Relaxed structures from a DFT study of these cases:
- C on O's site with added F near the interface of amorphous SiO2 on amorphous InGaZnO4 (model 2)
- C on O's site near the interface of amorphous SiO2 on amorphous InGaZnO4 (model 2)

They can include metastable forms and reference structures, such as a clean host or a free molecule. Learned potentials proposed many of the starting structures, and made any amorphous part.

A periodic cell (CGa20In20O149Si35Zn20, charge +2), relaxed in r2SCAN:
245
Lattice="11 0 0 0 11 0 0 0 26.7144" pbc="T T T"
O 7.006 1.494 0.143
In 8.44 5.848 0.088
O 3.515 9.029 0.137
Zn 9.025 1.155 0.196
Zn 10.757 3.509 0.542
O 7.241 3.999 0.535
O 6.72 6.939 0.733
Zn 5.874 0.205 0.897
O 6.755 9.505 0.868
O 9.726 10.523 0.945
Ga 2.533 10.488 1.06
Zn 2.654 7.541 1.203
O 9.708 7.76 1.192
O 4.213 0.067 1.738
Zn 2.402 2.5 1.668
O 3.94 6.212 1.652
O 9.594 2.423 1.821
O 1.424 9.149 1.788
O 1.067 4.052 1.947
O 1.604 0.821 2.122
O 9.098 5.318 2.088
In 8.468 9.187 2.175
Zn 10.714 6.573 2.291
Zn 10.568 0.662 2.386
In 7.881 3.444 2.529
In 5.708 6.63 2.545
O 3.528 3.273 2.965
O 1.47 6.804 2.968
In 2.818 5.188 3.111
O 6.592 1.99 3.283
O 7.453 7.633 3.419
Ga 4.548 10.264 3.392
O 8.94 10.741 3.494
In 10.983 3.516 3.617
O 6.752 5.055 3.632
Ga 1.636 8.589 3.603
O 3.543 8.744 3.671
O 6.34 10.168 3.725
Ga 8.485 5.983 3.799
Zn 4.825 2.359 4
Zn 1.894 0.793 4.188
Ga 7.374 0.64 4.282
O 0.159 1.608 4.258
O 3.812 0.602 4.442
O 9.144 4.055 4.375
O 4.437 6.226 4.376
O 10.035 6.81 4.352
O 0.893 9.982 4.608
O 1.537 4.553 5.014
Zn 6.873 8.674 5.048
Zn 10.09 0.076 5.096
Ga 5.732 5.142 5.312
Ga 3.74 7.691 5.404
O 1.816 7.794 5.518
O 8.583 1.29 5.552
O 4.588 3.614 5.611
In 0.355 6.256 5.837
O 5.023 8.994 5.96
O 6.079 0.947 6.145
Ga 2.77 3.582 6.104
O 6.713 6.705 6.099
O 8.232 9.538 6.169
O 2.366 1.775 6.331
In 9.002 3.159 6.337
O 7.048 4.195 6.428
In 4.223 0.054 6.456
Ga 1.044 9.439 6.461
O 9.612 5.27 6.93
O 10.948 10.947 6.897
O 4.08 6.613 6.968
Zn 7.718 0.256 7.141
Zn 6.048 2.645 7.146
Ga 7.827 5.742 7.25
O 2.643 9.852 7.269
Ga 0.854 1.447 7.4
Zn 5.631 7.745 7.431
O 10.768 2.939 7.525
O 10.84 8.371 7.594
Ga 9.009 8.809 7.625
O 1.244 6.157 7.839
O 2.792 4.069 7.897
O 7.928 2.045 8.028
Zn 0.021 4.675 8.293
Ga 3.075 5.909 8.293
O 8.21 7.302 8.349
O 4.413 0.548 8.556
Zn 3.282 2.451 8.859
O 5.395 3.034 8.942
O 8.189 9.94 8.899
O 1.633 1.369 9.089
O 7.435 5.037 9.109
O 5.356 8.581 9.077
In 3.544 9.624 9.116
Ga 0.63 7.523 9.173
O 2.531 7.624 9.6
Ga 8.517 2.09 9.704
O 10.528 6.068 9.746
Ga 5.773 4.606 9.785
O 4.295 5.729 9.768
Ga 8.717 6.193 9.795
O 9.945 1.012 9.977
Zn 9.665 10.179 10.145
In 5.289 1.282 10.319
Ga 0.517 1.891 10.421
In 6.885 8.852 10.416
O 9.386 3.667 10.499
O 0.07 8.875 10.532
O 3.662 2.523 10.845
C 10.596 3.607 10.899
O 3.319 10.49 10.974
O 7.292 1.925 11.094
Ga 3.742 7.056 11.129
O 8.061 7.041 11.262
O 5.904 10.559 11.354
O 5.787 4.534 11.735
O 8.492 9.671 11.723
In 1.469 10.037 11.718
O 5.412 7.794 11.848
Ga 3.846 3.945 11.897
O 0.872 1.081 12.04
Zn 10.845 4.854 12.325
O 3.175 5.656 12.265
O 2.812 8.273 12.343
In 9.636 8.104 12.493
Zn 7.127 3.284 12.604
In 7.387 0.264 12.654
In 4.353 9.714 12.743
In 6.74 6.33 12.831
O 10.899 6.557 12.905
Zn 1.539 7.293 13.375
O 0.387 9.145 13.424
O 6.119 1.963 13.542
O 3.008 3.399 13.457
O 8.197 4.666 13.456
O 8.936 0.78 13.824
In 1.207 2.116 13.779
O 10.53 3.522 13.841
O 2.467 10.65 13.779
O 8.185 7.483 13.956
O 5.671 10.575 14.139
In 3.411 5.182 14.417
O 5.316 6.268 14.443
Si 1.207 10.024 14.56
Si 9.238 4.109 14.654
Si 5.605 1.081 14.813
O 0.177 0.206 14.993
Si 9.53 0.065 15.117
O 2.155 6.64 15.19
O 9.021 9.53 15.215
O 4.142 1.509 15.331
Si 8.199 8.159 15.438
O 8.324 3.064 15.472
O 1.707 2.645 15.637
O 4.081 8.302 15.63
Si 5.35 7.294 15.744
O 9.783 5.163 15.768
O 6.629 8.243 15.838
O 1.557 9.109 15.833
O 6.604 1.211 16.085
Si 3.188 2.493 16.175
O 3.942 4.04 16.207
Si 2.585 7.91 16.157
O 9.165 0.788 16.503
Si 7.999 1.898 16.545
O 8.894 7.374 16.642
O 5.137 6.279 16.984
Si 9.394 5.926 17.155
Si 4.687 4.811 17.497
O 3.103 2.027 17.692
O 2.623 7.635 17.716
O 5.934 3.937 17.936
O 8.231 5.134 17.945
O 8.007 2.479 18.041
O 10.588 6.197 18.202
O 0.712 0.847 18.418
Si 7.427 3.884 18.577
O 3.621 4.927 18.67
Si 1.967 1.843 18.82
O 1.35 3.265 19.271
Si 2.595 7.994 19.305
O 9.852 9.821 19.25
Si 10.824 0.105 19.576
O 3.014 9.525 19.566
Si 10.861 6.604 19.763
O 1.126 7.601 19.815
O 2.855 1.166 19.991
O 3.64 7.086 20.113
O 7.414 3.906 20.18
Si 3.789 5.489 20.197
O 9.881 1.185 20.353
O 9.666 7.475 20.438
O 0.127 5.217 20.57
Si 9.257 9.037 20.593
O 0.934 10.578 20.645
Si 2.531 10.7 20.584
Si 1.24 4.039 20.692
O 5.264 5.239 20.714
O 7.66 9.096 20.93
O 2.654 4.751 21.063
Si 6.488 4.462 21.396
Si 9.344 0.633 21.792
O 0.955 2.891 21.792
O 9.781 10.023 21.828
O 7.722 0.581 21.879
O 3.144 10.63 22.046
O 5.858 3.238 22.237
Si 7.188 10.051 22.188
O 7.292 5.5 22.297
O 5.594 9.912 22.275
O 9.996 1.546 22.95
Si 4.389 10.652 23.047
Si 0.428 2.277 23.18
O 8.797 7.433 23.349
O 9.591 5.003 23.398
O 4.929 1.107 23.481
Si 8.243 5.912 23.532
Si 5.323 2.655 23.624
O 7.787 9.757 23.676
O 1.358 1.22 24.009
O 3.955 3.382 24.172
O 0.446 3.483 24.243
O 0.923 6.014 24.253
Si 8.837 8.711 24.342
O 3.873 9.92 24.381
Si 10.758 4.907 24.482
O 6.481 2.902 24.747
O 3.192 7.345 24.785
O 10.279 9.225 24.785
O 7.563 5.688 24.951
Si 2.036 6.368 25.37
O 5.559 8.296 25.421
Si 3.982 8.648 25.352
Si 1.203 1.254 25.63
Si 3.459 3.528 25.699
O 8.143 8.247 25.766
O 2.725 4.952 25.905
O 10.237 4.928 26.042
O 10.788 1.815 26.196
O 2.389 2.342 26.235
O 1.52 10.787 26.232
Si 6.377 2.958 26.363
Si 6.716 8.268 26.51
O 1.282 7.144 26.579
O 4.76 3.192 26.661
In 10.984 9.021 26.7

A periodic cell (CGa20In20O149Si35Zn20, charge +2), relaxed in r2SCAN:
245
Lattice="11 0 0 0 11 0 0 0 26.7144" pbc="T T T"
O 7.029 1.475 0.098
In 8.476 5.852 0.081
O 3.556 9.004 0.119
Zn 9.047 1.117 0.167
O 7.273 3.987 0.512
Zn 10.751 3.48 0.568
O 6.749 6.944 0.724
Zn 5.902 0.205 0.882
O 6.787 9.501 0.859
O 9.771 10.48 0.896
Ga 2.581 10.463 1.048
Zn 2.706 7.515 1.191
O 9.775 7.7 1.154
O 4.26 0.021 1.746
Zn 2.392 2.5 1.653
O 3.995 6.19 1.653
O 9.587 2.356 1.786
O 1.471 9.129 1.776
O 1.051 4.028 1.985
O 1.649 0.797 2.105
O 9.123 5.301 2.07
In 8.531 9.123 2.106
Zn 10.619 0.638 2.341
Zn 10.777 6.492 2.255
In 7.928 3.439 2.497
In 5.756 6.631 2.545
O 3.539 3.246 2.949
O 1.524 6.778 2.925
In 2.867 5.175 3.117
O 6.623 1.953 3.197
O 7.519 7.621 3.407
Ga 4.598 10.219 3.403
O 9.019 10.683 3.418
O 6.795 5.041 3.615
Ga 1.679 8.54 3.585
In 0.068 3.481 3.724
O 3.588 8.702 3.671
O 6.391 10.15 3.746
Ga 8.543 5.967 3.786
Zn 4.857 2.305 3.92
Ga 7.491 0.604 4.109
Zn 1.937 0.718 4.152
O 0.184 1.529 4.239
O 9.174 4.032 4.343
O 3.875 0.572 4.433
O 4.465 6.202 4.384
O 10.113 6.737 4.362
O 0.949 9.926 4.591
O 1.624 4.548 5.001
Zn 6.949 8.672 5.066
Zn 10.06 10.998 5.08
Ga 5.779 5.133 5.275
Ga 3.78 7.67 5.42
O 8.531 1.28 5.47
O 1.853 7.726 5.529
O 4.641 3.567 5.554
In 0.368 6.215 5.928
O 5.053 8.996 5.949
O 6.723 6.717 6.044
Ga 2.805 3.504 6.059
O 8.324 9.579 6.138
O 2.422 1.691 6.283
In 9.003 3.148 6.291
O 6.045 0.974 6.402
O 7.053 4.192 6.449
Ga 1.08 9.375 6.437
In 4.212 0.057 6.485
O 10.922 10.862 6.845
O 10.99 3.048 7.036
O 9.597 5.267 6.977
O 4.122 6.62 7.009
Zn 7.747 0.308 7.146
Zn 5.855 2.748 7.07
Ga 0.801 1.419 7.215
Ga 7.831 5.798 7.213
O 2.661 9.824 7.256
Zn 5.665 7.788 7.439
O 10.899 8.297 7.575
Ga 9.106 8.914 7.634
O 3.069 3.954 7.84
O 1.273 6.013 7.936
O 8.447 1.972 8.057
Zn 10.973 4.544 8.337
Ga 3.103 5.803 8.254
O 8.186 7.428 8.252
O 4.237 0.669 8.624
Zn 2.99 2.32 8.884
O 8.246 10.028 8.897
O 1.367 1.313 8.981
O 5.352 8.71 9.045
O 5.957 2.989 9.082
O 7.32 5.249 9.051
In 3.479 9.645 9.144
Ga 0.606 7.509 9.236
Ga 7.767 2.547 9.574
O 2.501 7.702 9.647
O 10.431 6.11 9.73
Ga 8.652 6.369 9.725
Ga 5.74 4.686 9.825
O 4.206 5.692 9.8
O 10.81 3.334 10.058
Zn 9.573 10.559 10.194
Ga 0.038 1.379 10.252
In 6.858 8.933 10.415
In 5.096 1.202 10.452
O 10.972 8.865 10.549
O 3.726 2.739 10.657
O 8.744 3.797 10.682
C 9.998 3.89 10.903
O 3.264 10.576 10.996
O 7.137 1.826 11.163
Ga 3.659 7.125 11.152
O 7.99 7.138 11.227
O 5.812 10.516 11.452
O 8.455 9.774 11.683
In 1.368 10.098 11.686
Ga 3.795 4.065 11.838
O 5.78 4.598 11.755
O 5.336 7.801 11.831
O 0.827 1.194 11.954
O 3.095 5.73 12.283
In 9.64 8.181 12.378
O 2.735 8.348 12.37
Zn 10.44 4.866 12.491
Zn 7.085 3.301 12.648
In 7.322 0.263 12.719
In 6.706 6.391 12.82
In 4.266 9.738 12.815
O 10.838 6.593 12.87
O 3.063 3.405 13.391
Zn 1.476 7.293 13.364
O 0.336 9.207 13.413
O 8.201 4.67 13.526
O 6.102 1.986 13.623
In 1.227 2.144 13.711
O 2.394 10.757 13.768
O 8.879 0.786 13.878
O 10.482 3.477 13.914
O 8.175 7.544 13.891
O 5.614 10.592 14.194
In 3.378 5.176 14.415
O 5.293 6.263 14.437
Si 1.158 10.072 14.551
Si 9.201 4.061 14.743
Si 5.567 1.094 14.875
O 0.138 0.237 15.035
Si 9.498 0.074 15.16
O 2.13 6.648 15.176
O 9.012 9.533 15.255
O 4.096 1.523 15.356
Si 8.192 8.156 15.403
O 8.246 3.051 15.544
O 1.706 2.75 15.561
O 4.065 8.308 15.605
Si 5.334 7.298 15.73
O 9.793 5.103 15.837
O 6.619 8.237 15.803
O 1.554 9.131 15.792
Si 2.565 7.925 16.13
O 6.544 1.193 16.166
Si 3.15 2.535 16.167
O 3.934 4.064 16.211
O 9.12 0.776 16.556
Si 7.946 1.873 16.614
O 8.867 7.335 16.595
O 5.124 6.302 16.986
Si 9.38 5.922 17.179
Si 4.682 4.832 17.499
O 3.031 2.067 17.676
O 2.598 7.661 17.693
O 5.928 3.956 17.937
O 8.226 5.139 17.988
O 7.975 2.468 18.103
O 10.57 6.234 18.218
O 0.675 0.881 18.425
Si 7.409 3.891 18.603
O 3.623 4.939 18.679
Si 1.927 1.876 18.827
O 1.322 3.298 19.286
Si 2.585 8.019 19.283
O 9.838 9.842 19.26
O 3 9.552 19.538
Si 10.805 0.127 19.586
Si 10.855 6.63 19.777
O 1.125 7.622 19.816
O 2.835 1.193 19.98
O 3.639 7.116 20.087
O 7.389 3.919 20.201
Si 3.782 5.52 20.2
O 9.869 1.203 20.375
O 9.665 7.498 20.457
O 0.115 5.246 20.59
Si 9.254 9.057 20.604
O 0.927 10.597 20.642
Si 2.525 10.722 20.567
Si 1.229 4.07 20.708
O 5.251 5.279 20.744
O 7.659 9.115 20.939
O 2.643 4.789 21.067
Si 6.467 4.476 21.412
Si 9.345 0.646 21.815
O 0.958 2.913 21.804
O 9.783 10.037 21.84
O 7.723 0.594 21.913
O 3.155 10.643 22.021
O 5.827 3.24 22.226
Si 7.194 10.06 22.206
O 7.292 5.489 22.321
O 5.602 9.912 22.288
O 10.012 1.549 22.972
Si 4.386 10.651 23.039
Si 0.447 2.277 23.189
O 8.809 7.427 23.343
O 9.609 4.998 23.417
O 4.924 1.102 23.49
Si 8.259 5.907 23.539
Si 5.32 2.65 23.618
O 7.804 9.754 23.687
O 1.387 1.216 24.002
O 3.957 3.379 24.172
O 0.469 3.473 24.261
O 0.951 5.997 24.253
Si 8.864 8.705 24.334
O 3.863 9.899 24.36
Si 10.782 4.896 24.495
O 6.492 2.907 24.723
O 3.237 7.315 24.77
O 10.316 9.204 24.762
O 7.58 5.694 24.96
Si 4.012 8.631 25.329
Si 2.074 6.349 25.359
O 5.595 8.305 25.393
Si 1.236 1.238 25.625
Si 3.483 3.516 25.705
O 8.178 8.248 25.766
O 2.752 4.94 25.919
O 10.271 4.915 26.058
O 10.822 1.791 26.197
O 2.414 2.33 26.239
O 1.568 10.771 26.219
Si 6.405 2.949 26.341
Si 6.742 8.269 26.493
O 1.329 7.135 26.565
O 4.79 3.176 26.655
In 0.044 8.993 26.669

A periodic cell (CGa20In20O149Si35Zn20, charge +1, net moment 1 μB), relaxed in r2SCAN:
245
Lattice="11 0 0 0 11 0 0 0 26.7144" pbc="T T T"
In 10.975 8.999 0.028
O 6.979 1.458 0.136
In 8.417 5.801 0.109
O 3.512 9.007 0.134
Zn 9.013 1.129 0.205
Zn 10.719 3.484 0.605
O 7.231 3.962 0.559
O 6.706 6.909 0.743
Zn 5.872 0.175 0.931
O 6.758 9.477 0.889
O 9.72 10.504 0.967
Ga 2.532 10.473 1.058
Zn 2.655 7.514 1.213
O 9.706 7.75 1.249
Zn 2.357 2.514 1.69
O 3.94 6.189 1.687
O 4.21 0.02 1.758
O 9.536 2.371 1.79
O 1.427 9.135 1.788
O 1.016 4.031 2.015
O 1.6 0.81 2.103
O 9.073 5.295 2.107
In 8.461 9.183 2.223
Zn 10.689 6.527 2.341
Zn 10.541 0.679 2.408
In 7.885 3.405 2.574
In 5.711 6.606 2.573
O 1.468 6.787 2.935
O 3.493 3.266 2.997
In 2.815 5.194 3.175
O 6.58 1.97 3.343
O 7.448 7.602 3.446
Ga 4.544 10.219 3.415
O 8.921 10.754 3.52
Ga 1.617 8.542 3.604
O 6.741 5.03 3.656
O 3.52 8.708 3.692
O 6.337 10.143 3.739
In 0.047 3.544 3.781
Ga 8.478 5.949 3.836
Zn 4.803 2.351 4.018
Zn 1.903 0.733 4.139
O 0.18 1.575 4.247
O 3.815 0.578 4.442
Ga 7.342 0.622 4.381
O 9.138 4.018 4.392
O 4.426 6.208 4.415
O 10.044 6.726 4.415
O 0.902 9.947 4.594
Zn 10.078 0.055 5.113
O 1.53 4.581 5.091
Zn 6.849 8.644 5.078
Ga 5.726 5.116 5.34
Ga 3.703 7.665 5.437
O 1.779 7.722 5.549
O 8.603 1.278 5.611
O 4.56 3.605 5.64
O 4.995 8.969 5.963
Ga 2.756 3.568 6.134
In 0.211 6.291 6.097
O 6.668 6.685 6.148
O 8.242 9.5 6.129
O 6.12 0.904 6.177
O 2.456 1.74 6.379
In 9.015 3.178 6.386
O 7.027 4.18 6.425
Ga 1.056 9.388 6.439
In 4.228 0.054 6.468
O 10.952 10.874 6.898
O 4.001 6.607 7.02
O 9.569 5.23 7.068
Zn 7.795 0.271 7.225
Zn 6.084 2.619 7.186
O 10.907 2.888 7.27
Ga 7.78 5.719 7.315
O 2.639 9.843 7.266
Ga 0.903 1.347 7.367
Zn 5.584 7.727 7.457
O 10.824 8.257 7.467
Ga 9.001 8.746 7.584
O 2.649 4.093 7.94
O 7.965 2.141 8.055
O 1.105 6.127 8.155
Zn 0.564 4.257 8.435
Ga 3.003 5.986 8.387
O 8.212 7.281 8.398
O 4.397 0.569 8.554
O 8.287 9.993 8.803
Zn 3.274 2.426 8.853
O 5.325 3.039 8.929
O 1.58 1.4 9.095
O 7.337 5.052 9.122
O 5.386 8.637 9.067
In 3.539 9.657 9.137
Ga 0.642 7.74 9.247
O 2.589 7.685 9.593
Ga 8.505 2.474 9.733
Ga 5.706 4.6 9.812
O 4.223 5.715 9.819
Ga 8.775 6.1 9.845
Zn 9.778 10.378 10.004
O 9.816 1.273 10.137
O 9.51 4.132 10.143
O 0.489 9.48 10.076
O 10.342 6.985 10.327
In 6.986 8.836 10.338
In 5.23 1.275 10.378
Ga 0.464 2.065 10.396
C 10.878 3.971 10.484
O 3.622 2.574 10.841
O 3.51 10.606 10.998
O 7.262 2.121 11.069
O 7.876 6.975 11.222
Ga 3.713 7.108 11.154
O 6.072 10.576 11.299
O 8.661 9.645 11.563
In 1.573 10.269 11.681
O 5.693 4.572 11.767
Ga 3.777 4.01 11.881
O 5.357 7.85 11.86
O 0.918 1.268 11.989
Zn 0.039 4.952 12.134
O 3.08 5.719 12.272
In 9.641 7.946 12.308
O 2.783 8.367 12.302
In 7.57 0.342 12.466
Zn 7.036 3.347 12.664
In 4.437 9.704 12.727
In 6.675 6.377 12.833
O 10.876 6.499 13.102
Zn 1.504 7.379 13.327
O 0.371 9.215 13.29
O 6.132 1.887 13.461
O 2.996 3.45 13.464
O 8.127 4.736 13.458
O 10.51 3.615 13.69
O 2.452 10.723 13.724
O 8.965 0.813 13.789
In 1.159 2.225 13.764
O 8.164 7.558 13.878
O 5.657 10.53 14.167
In 3.366 5.231 14.413
O 5.274 6.3 14.452
Si 1.184 10.057 14.46
Si 9.247 4.172 14.568
Si 5.623 1.05 14.764
O 0.175 0.234 14.95
Si 9.537 0.085 15.086
O 2.145 6.694 15.174
O 9.007 9.57 15.22
O 4.174 1.542 15.294
O 8.359 3.087 15.384
Si 8.207 8.183 15.375
O 1.705 2.659 15.634
O 9.809 5.148 15.749
O 4.082 8.351 15.653
O 1.543 9.149 15.742
Si 5.337 7.325 15.751
O 6.644 8.229 15.833
O 6.628 1.245 16.029
Si 3.199 2.5 16.136
Si 2.566 7.966 16.123
O 3.929 4.061 16.192
O 9.188 0.836 16.464
Si 8.021 1.945 16.475
O 8.928 7.382 16.561
O 5.104 6.311 16.993
Si 9.407 5.945 17.107
Si 4.676 4.827 17.474
O 3.113 2.023 17.657
O 2.564 7.699 17.69
O 5.937 3.968 17.9
O 8.229 5.186 17.921
O 8.025 2.535 17.973
O 10.587 6.22 18.178
O 0.726 0.846 18.416
Si 7.431 3.922 18.534
O 3.624 4.911 18.666
Si 1.989 1.843 18.795
O 1.368 3.258 19.264
Si 2.585 8.005 19.284
O 9.88 9.818 19.257
Si 10.838 0.115 19.577
O 3.006 9.53 19.573
Si 10.859 6.599 19.743
O 1.134 7.584 19.827
O 2.882 1.17 19.968
O 7.397 3.921 20.142
O 3.655 7.093 20.059
Si 3.787 5.496 20.181
O 9.878 1.182 20.35
O 9.672 7.471 20.433
O 0.112 5.201 20.539
Si 9.275 9.035 20.595
Si 2.546 10.716 20.583
Si 1.24 4.039 20.679
O 5.25 5.243 20.735
O 0.947 10.614 20.662
O 7.679 9.093 20.935
O 2.64 4.779 21.051
Si 6.488 4.457 21.383
Si 9.358 0.628 21.795
O 0.967 2.896 21.791
O 9.798 10.019 21.831
O 7.737 0.571 21.898
O 3.171 10.648 22.04
O 5.87 3.229 22.235
Si 7.208 10.038 22.202
O 7.306 5.479 22.292
O 5.614 9.9 22.285
O 10.012 1.547 22.945
Si 4.408 10.646 23.051
Si 0.444 2.276 23.181
O 9.589 4.975 23.421
O 8.799 7.407 23.364
O 4.953 1.098 23.488
Si 8.242 5.887 23.543
Si 5.335 2.65 23.628
O 7.806 9.736 23.688
O 1.366 1.215 24.011
O 3.96 3.367 24.173
O 0.462 3.477 24.247
O 0.911 6.003 24.268
Si 8.844 8.681 24.365
O 3.884 9.902 24.375
Si 10.756 4.888 24.508
O 6.485 2.899 24.756
O 3.193 7.333 24.777
O 10.286 9.188 24.813
O 7.553 5.664 24.958
Si 2.037 6.36 25.372
O 5.564 8.282 25.432
Si 3.986 8.632 25.353
Si 1.199 1.247 25.637
Si 3.457 3.515 25.701
O 8.143 8.217 25.783
O 2.734 4.946 25.9
O 10.23 4.899 26.066
O 10.783 1.805 26.197
O 2.38 2.342 26.239
O 1.527 10.779 26.227
Si 6.369 2.932 26.376
Si 6.716 8.244 26.53
O 1.287 7.132 26.581
O 4.753 3.176 26.664

A periodic cell (CGa20In20O149Si35Zn20), relaxed in r2SCAN:
245
Lattice="11 0 0 0 11 0 0 0 26.7144" pbc="T T T"
In 0.002 9.005 0.018
O 6.963 1.45 0.089
In 8.412 5.812 0.096
O 3.523 9.023 0.141
Zn 8.996 1.107 0.172
O 7.216 3.966 0.53
Zn 10.675 3.485 0.664
O 6.714 6.933 0.739
O 6.799 9.5 0.886
O 9.739 10.495 0.933
Zn 5.891 0.191 0.962
Ga 2.546 10.499 1.068
Zn 2.687 7.538 1.238
O 9.746 7.73 1.223
O 9.465 2.324 1.723
Zn 2.293 2.568 1.718
O 3.993 6.214 1.683
O 4.227 0.027 1.771
O 1.431 9.17 1.792
O 1.615 0.833 2.092
O 0.942 4.052 2.093
O 9.065 5.296 2.064
In 8.516 9.162 2.205
Zn 10.758 6.465 2.274
Zn 10.548 0.714 2.379
In 7.896 3.422 2.546
In 5.754 6.633 2.59
O 3.52 3.302 2.936
O 1.527 6.818 2.894
In 2.878 5.235 3.192
O 6.593 1.964 3.298
Ga 4.565 10.244 3.441
O 7.505 7.612 3.452
O 8.96 10.75 3.48
Ga 1.628 8.571 3.604
O 6.775 5.053 3.672
O 3.535 8.742 3.67
O 6.363 10.151 3.731
Ga 8.535 5.949 3.813
Zn 4.82 2.382 3.977
In 0.131 3.591 3.985
Zn 1.928 0.768 4.138
O 0.18 1.577 4.188
Ga 7.392 0.613 4.3
O 9.135 4.024 4.331
O 10.142 6.691 4.324
O 4.487 6.269 4.418
O 3.846 0.614 4.451
O 0.908 9.995 4.596
Zn 10.094 0.068 5.102
O 1.668 4.681 5.058
Zn 6.878 8.652 5.094
Ga 5.764 5.158 5.359
Ga 3.733 7.721 5.429
O 1.816 7.793 5.497
O 8.586 1.275 5.563
O 4.61 3.639 5.551
O 5.029 9.019 5.934
In 0.296 6.387 6.047
Ga 2.841 3.617 6.13
O 8.335 9.481 6.073
O 6.68 6.737 6.213
O 6.133 0.929 6.283
O 2.458 1.789 6.318
In 8.909 3.212 6.302
Ga 1.095 9.501 6.444
In 4.232 0.128 6.507
O 7.012 4.226 6.487
O 10.959 3.12 6.783
O 10.995 0.002 6.909
O 9.53 5.379 6.906
O 3.986 6.669 7.014
Zn 7.847 0.302 7.223
O 2.704 9.833 7.242
Ga 0.847 1.58 7.252
Zn 6.133 2.627 7.285
Ga 7.771 5.798 7.418
O 10.908 8.334 7.439
Zn 5.537 7.786 7.474
Ga 9.063 8.732 7.542
O 2.843 4.102 7.892
O 8.082 2.169 8.058
O 1.12 6.13 8.107
Zn 10.884 4.488 8.245
Ga 3.015 5.919 8.357
O 8.312 7.342 8.515
O 4.26 0.652 8.615
O 8.46 10.066 8.722
Zn 3.237 2.487 8.92
O 1.334 1.789 9.027
O 5.394 3.005 9.017
O 5.462 8.766 9.049
O 7.346 5.113 9.143
Ga 0.779 7.794 9.217
In 3.528 9.694 9.165
O 2.686 7.684 9.581
Ga 8.58 2.743 9.726
Ga 5.746 4.6 9.837
O 4.251 5.701 9.805
Zn 10.083 10.363 9.771
C 9.88 4.211 9.936
O 0.868 9.663 9.915
Ga 9.03 6.013 9.973
In 7.201 8.766 10.193
O 9.683 1.222 10.377
O 10.493 7.23 10.365
In 5.261 1.267 10.461
Ga 0.361 2.05 10.525
O 3.607 2.567 10.87
O 0.017 3.85 10.876
O 7.279 2.214 11.046
Ga 3.778 7.093 11.12
O 3.683 10.653 11.063
O 6.366 10.568 11.238
O 8.002 6.939 11.251
O 8.961 9.568 11.354
O 5.69 4.571 11.793
O 5.462 7.769 11.77
In 1.734 10.264 11.777
In 8.188 0.447 11.882
Ga 3.76 4.005 11.902
O 0.923 1.215 12.011
O 3.118 5.758 12.277
In 9.719 7.896 12.334
O 2.908 8.43 12.315
Zn 10.851 4.709 12.538
In 4.795 9.639 12.564
Zn 6.952 3.234 12.745
In 6.717 6.286 12.794
O 10.966 6.433 13.096
Zn 1.603 7.337 13.218
O 0.392 9.153 13.273
O 5.712 2.013 13.403
O 2.831 3.506 13.436
O 8.131 4.583 13.524
O 8.565 0.629 13.843
O 10.419 3.326 13.836
In 1.282 2.017 13.871
O 8.185 7.417 13.875
O 2.188 10.922 13.866
O 5.369 10.537 14.251
In 3.336 5.232 14.416
O 5.241 6.303 14.419
Si 1.002 10.052 14.516
Si 5.384 1.086 14.68
Si 9.182 3.992 14.679
O 10.908 0.168 14.973
Si 9.284 10.954 15.089
O 2.107 6.702 15.155
O 9.043 9.37 15.242
O 3.942 1.567 15.294
Si 8.159 8.04 15.369
O 8.267 2.99 15.534
O 1.601 2.756 15.722
Si 5.283 7.335 15.709
O 6.593 8.24 15.746
O 4.026 8.35 15.662
O 9.808 5.021 15.786
O 1.458 9.147 15.77
O 6.356 1.306 15.984
Si 2.509 7.972 16.106
Si 3.099 2.562 16.201
O 3.881 4.098 16.217
O 8.853 0.617 16.488
Si 7.777 1.811 16.52
O 8.737 7.184 16.594
O 5.1 6.335 16.977
Si 9.381 5.813 17.139
Si 4.651 4.868 17.478
O 3.083 2.088 17.726
O 2.517 7.689 17.678
O 5.904 4.006 17.913
O 7.799 2.339 18.048
O 8.318 4.961 18.005
O 10.556 6.223 18.178
O 0.687 0.891 18.437
Si 7.367 3.797 18.575
O 3.61 4.961 18.681
Si 1.947 1.885 18.838
O 1.325 3.301 19.298
Si 2.545 8.028 19.26
O 9.838 9.852 19.259
O 2.958 9.562 19.529
Si 10.802 0.14 19.587
Si 10.826 6.624 19.738
O 1.094 7.618 19.817
O 2.828 1.197 20.014
O 3.615 7.14 20.067
O 7.313 3.836 20.18
Si 3.77 5.545 20.194
O 9.854 1.209 20.373
O 9.635 7.498 20.421
O 0.088 5.247 20.567
Si 9.243 9.061 20.594
Si 2.509 10.72 20.578
Si 1.217 4.086 20.71
O 0.91 10.615 20.662
O 5.237 5.306 20.753
O 7.65 9.124 20.945
O 2.624 4.822 21.066
Si 6.438 4.454 21.397
Si 9.342 0.65 21.817
O 0.95 2.936 21.814
O 9.773 10.038 21.835
O 7.721 0.596 21.931
O 3.149 10.602 22.024
O 5.765 3.253 22.237
Si 7.196 10.059 22.225
O 7.316 5.44 22.289
O 5.604 9.917 22.311
O 10.009 1.562 22.965
Si 4.372 10.643 23.053
Si 0.442 2.294 23.202
O 8.773 7.412 23.341
O 9.609 4.995 23.436
O 4.879 1.11 23.48
Si 8.243 5.882 23.536
Si 5.269 2.659 23.634
O 7.812 9.745 23.699
O 1.368 1.227 24.016
O 3.905 3.381 24.19
O 0.469 3.49 24.269
O 0.927 6.011 24.291
Si 8.85 8.675 24.356
O 3.852 9.895 24.372
Si 10.767 4.9 24.534
O 6.443 2.904 24.733
O 3.222 7.324 24.798
O 10.302 9.16 24.793
O 7.549 5.663 24.946
Si 2.052 6.367 25.398
O 5.58 8.325 25.431
Si 3.994 8.64 25.365
Si 1.195 1.256 25.647
Si 3.437 3.52 25.73
O 8.153 8.21 25.774
O 2.73 4.956 25.945
O 10.237 4.906 26.084
O 10.777 1.81 26.192
O 1.541 10.787 26.223
O 2.36 2.355 26.257
Si 6.356 2.929 26.358
Si 6.731 8.269 26.532
O 1.31 7.153 26.597
O 4.745 3.169 26.663
